Relaxed structures: P6/mmm YCo5(0001) on I4/mcm CuAl2(110)

1 cell of YCo5(0001) on 1 of CuAl2(110), with [2-1-10] along [001]; the film is strained by −0.6% and −2.6% in the plane and +1.8% along its normal. The learned potential PET-MAD placed the film on the substrate, for up to three pairs of terminations. DFT then relaxed up to 6 Å on each side of the interface, with the rest of the substrate held and the rest of the film rigid, and the same atoms of each slab alone.

The interface (12 Al, 15 Co, 6 Cu and 3 Y atoms), relaxed in r2SCAN+rVV10:
36
Lattice="4.7912 0 0 2.3956 4.2355 0 0 0 35.84" pbc="T T F"
Al 4.788 2.121 6.766
Cu 1.197 0.002 7.205
Cu 3.594 0 7.201
Al 2.395 2.119 7.914
Al 4.79 0.754 9.307
Al 4.79 3.489 9.306
Al 2.396 2.118 10.64
Cu 1.198 0 11.392
Cu 3.593 0 11.392
Al 4.791 2.118 12.162
Al 2.387 0.792 13.471
Al 2.393 3.489 13.495
Al 4.784 2.183 14.805
Cu 1.208 0.037 15.582
Cu 3.557 0.038 15.575
Al 2.369 2.487 16.984
Al 4.769 1.182 17.302
Al 4.774 4.002 18.074
Co 1.189 1.91 19.209
Co 3.56 1.912 19.217
Co 2.375 3.991 19.248
Co 4.8 1.168 21.196
Co 2.34 2.62 21.213
Y 4.769 4.018 21.233
Co 1.176 1.899 23.186
Co 3.576 1.898 23.176
Co 2.376 4.018 23.194
Co 4.772 1.195 25.159
Co 2.377 2.607 25.159
Y 4.772 4.019 25.159
Co 1.179 1.901 27.137
Co 3.575 1.901 27.137
Co 2.377 4.019 27.137
Co 4.772 1.195 29.116
Co 2.377 2.607 29.116
Y 4.772 4.019 29.116

The strained slab of P6/mmm YCo5(0001) alone (15 Co and 3 Y atoms), relaxed in r2SCAN+rVV10:
18
Lattice="4.7912 0 0 2.3956 4.2355 0 0 0 23.04" pbc="T T F"
Co 1.176 1.907 6.606
Co 3.571 1.907 6.618
Co 2.373 4.025 6.608
Co 4.757 1.172 8.544
Co 2.386 2.641 8.544
Y 4.769 4.025 8.533
Co 1.176 1.907 10.517
Co 3.571 1.907 10.527
Co 2.374 4.025 10.538
Co 4.769 1.201 12.509
Co 2.374 2.612 12.509
Y 4.769 4.024 12.509
Co 1.176 1.907 14.488
Co 3.572 1.907 14.488
Co 2.374 4.024 14.488
Co 4.769 1.201 16.467
Co 2.374 2.612 16.467
Y 4.769 4.024 16.467

The interface (12 Al, 15 Co, 6 Cu and 3 Y atoms), relaxed in r2SCAN+rVV10:
36
Lattice="4.7912 0 0 2.3956 4.2355 0 0 0 35.84" pbc="T T F"
Al 4.783 0.748 6.642
Al 4.786 3.497 6.64
Al 2.391 2.121 7.891
Cu 1.195 0.005 8.776
Cu 3.589 0.005 8.779
Al 4.786 2.123 9.479
Al 2.392 0.781 10.875
Al 2.393 3.469 10.873
Al 4.791 2.118 12.199
Cu 3.598 0.008 12.964
Cu 3.598 4.23 12.958
Al 2.393 2.12 13.691
Al 4.828 0.757 15.072
Al 4.834 3.473 15.07
Al 2.493 2.111 16.348
Cu 1.325 0.075 17.14
Cu 6.115 4.147 17.147
Al 4.608 2.114 18.165
Co 2.128 2.102 18.863
Co 3.007 0.031 19.412
Co 2.999 4.195 19.398
Co 1.808 0.794 21.26
Y 4.237 2.116 21.311
Co 6.671 3.44 21.269
Co 0.632 0 23.231
Co 3.027 0.002 23.226
Co 1.826 2.118 23.268
Co 1.82 0.706 25.221
Y 4.215 2.118 25.221
Co 6.611 3.53 25.221
Co 0.622 0 27.199
Co 3.017 0 27.199
Co 1.82 2.118 27.199
Co 1.82 0.706 29.178
Y 4.215 2.118 29.178
Co 6.611 3.53 29.178

The interface (12 Al, 15 Co, 6 Cu and 3 Y atoms), relaxed in r2SCAN+rVV10:
36
Lattice="4.7912 0 0 2.3956 4.2355 0 0 0 35.84" pbc="T T F"
Al 4.783 0.748 6.58
Al 4.786 3.497 6.578
Al 2.391 2.121 7.829
Cu 1.195 0.005 8.714
Cu 3.589 0.005 8.717
Al 4.786 2.123 9.417
Al 2.392 0.781 10.813
Al 2.393 3.469 10.811
Al 4.791 2.118 12.137
Cu 3.594 0.001 12.9
Cu 3.595 4.235 12.894
Al 2.396 2.118 13.579
Al 4.8 0.723 15.013
Al 4.794 3.499 15.011
Al 2.405 2.11 16.173
Cu 3.603 4.228 17.2
Cu 5.999 4.227 17.192
Al 4.8 2.11 17.429
Co 4.803 0.664 19.426
Y 2.405 2.11 19.364
Co 4.798 3.556 19.426
Co 4.801 2.11 21.329
Co 3.603 4.227 21.368
Co 5.999 4.227 21.36
Y 2.405 2.11 23.314
Co 4.79 0.709 23.352
Co 4.812 3.51 23.352
Co 4.801 2.11 25.32
Co 3.603 4.227 25.32
Co 5.999 4.227 25.32
Co 4.801 0.698 27.299
Y 2.405 2.11 27.299
Co 4.801 3.521 27.299
Co 4.801 2.11 29.278
Co 3.603 4.227 29.278
Co 5.999 4.227 29.278

The strained slab of P6/mmm YCo5(0001) alone (15 Co and 3 Y atoms), relaxed in r2SCAN+rVV10:
18
Lattice="4.7912 0 0 2.3956 4.2355 0 0 0 23.04" pbc="T T F"
Y 2.405 2.11 6.527
Co 4.792 0.665 6.648
Co 4.808 3.554 6.648
Co 4.8 2.11 8.507
Co 3.602 4.227 8.542
Co 5.998 4.227 8.536
Co 4.783 0.706 10.54
Y 2.405 2.109 10.506
Co 4.817 3.513 10.54
Co 4.801 2.109 12.509
Co 3.603 4.227 12.509
Co 5.998 4.227 12.509
Co 4.801 0.697 14.488
Y 2.405 2.109 14.488
Co 4.801 3.521 14.488
Co 4.801 2.109 16.467
Co 3.603 4.227 16.467
Co 5.998 4.227 16.467
